Relaxed structures: Fm-3m Cu(111) on I41/amd HfSiO4(100)

14 cells of Cu(111) on 2 of HfSiO4(100), with [2-31] along [010]; the film is strained by +3.1% and −1.8% in the plane and −0.2% along its normal. The learned potential PET-MAD placed the film on the substrate, for up to three pairs of terminations. DFT then relaxed up to 6 Å on each side of the interface, with the rest of the substrate held and the rest of the film rigid, and the same atoms of each slab alone.

The strained slab of Fm-3m Cu(111) alone (Cu84), relaxed in r2SCAN+rVV10:
84
Lattice="0 6.557 0 -11.925 0 0 0 0 24" pbc="T T F"
Cu -0.735 0.001 6.949
Cu -10.105 0.469 6.95
Cu -7.551 0.939 6.949
Cu -4.996 1.407 6.949
Cu -2.44 1.874 6.949
Cu -11.81 2.343 6.95
Cu -9.254 2.811 6.949
Cu -6.699 3.28 6.949
Cu -4.144 3.749 6.95
Cu -1.588 4.216 6.949
Cu -10.957 4.684 6.949
Cu -8.402 5.153 6.949
Cu -5.847 5.622 6.949
Cu -3.291 6.09 6.948
Cu -8.715 0.053 8.967
Cu -6.161 0.522 8.967
Cu -3.605 0.991 8.964
Cu -1.049 1.457 8.968
Cu -10.419 1.927 8.967
Cu -7.864 2.396 8.966
Cu -5.308 2.864 8.967
Cu -2.752 3.332 8.967
Cu -0.198 3.799 8.967
Cu -9.566 4.269 8.966
Cu -7.011 4.736 8.968
Cu -4.456 5.206 8.966
Cu -1.901 5.674 8.966
Cu -11.271 6.141 8.966
Cu -4.768 0.109 10.99
Cu -2.213 0.577 10.99
Cu -11.582 1.045 10.991
Cu -9.027 1.514 10.99
Cu -6.472 1.982 10.991
Cu -3.916 2.45 10.99
Cu -1.361 2.919 10.992
Cu -10.73 3.387 10.99
Cu -8.175 3.855 10.991
Cu -5.618 4.324 10.991
Cu -3.064 4.792 10.99
Cu -0.509 5.261 10.991
Cu -9.878 5.729 10.991
Cu -7.324 6.198 10.991
Cu -0.819 0.162 13.015
Cu -10.189 0.63 13.015
Cu -7.634 1.098 13.015
Cu -5.078 1.567 13.015
Cu -2.523 2.035 13.015
Cu -11.893 2.503 13.015
Cu -9.337 2.972 13.015
Cu -6.782 3.44 13.015
Cu -4.226 3.909 13.015
Cu -1.671 4.377 13.015
Cu -11.041 4.845 13.015
Cu -8.486 5.314 13.015
Cu -5.93 5.782 13.015
Cu -3.375 6.25 13.015
Cu -8.795 0.189 15.038
Cu -6.239 0.657 15.038
Cu -3.684 1.125 15.038
Cu -1.129 1.594 15.038
Cu -10.498 2.062 15.038
Cu -7.943 2.53 15.038
Cu -5.387 2.999 15.038
Cu -2.832 3.467 15.038
Cu -0.277 3.935 15.038
Cu -9.646 4.404 15.038
Cu -7.091 4.872 15.038
Cu -4.536 5.34 15.038
Cu -1.98 5.809 15.038
Cu -11.35 6.277 15.038
Cu -4.839 0.223 17.052
Cu -2.284 0.691 17.052
Cu -11.654 1.159 17.052
Cu -9.098 1.628 17.052
Cu -6.543 2.096 17.052
Cu -3.988 2.565 17.052
Cu -1.432 3.033 17.052
Cu -10.802 3.501 17.052
Cu -8.246 3.97 17.052
Cu -5.691 4.438 17.052
Cu -3.136 4.906 17.052
Cu -0.58 5.375 17.052
Cu -9.95 5.843 17.052
Cu -7.395 6.311 17.052
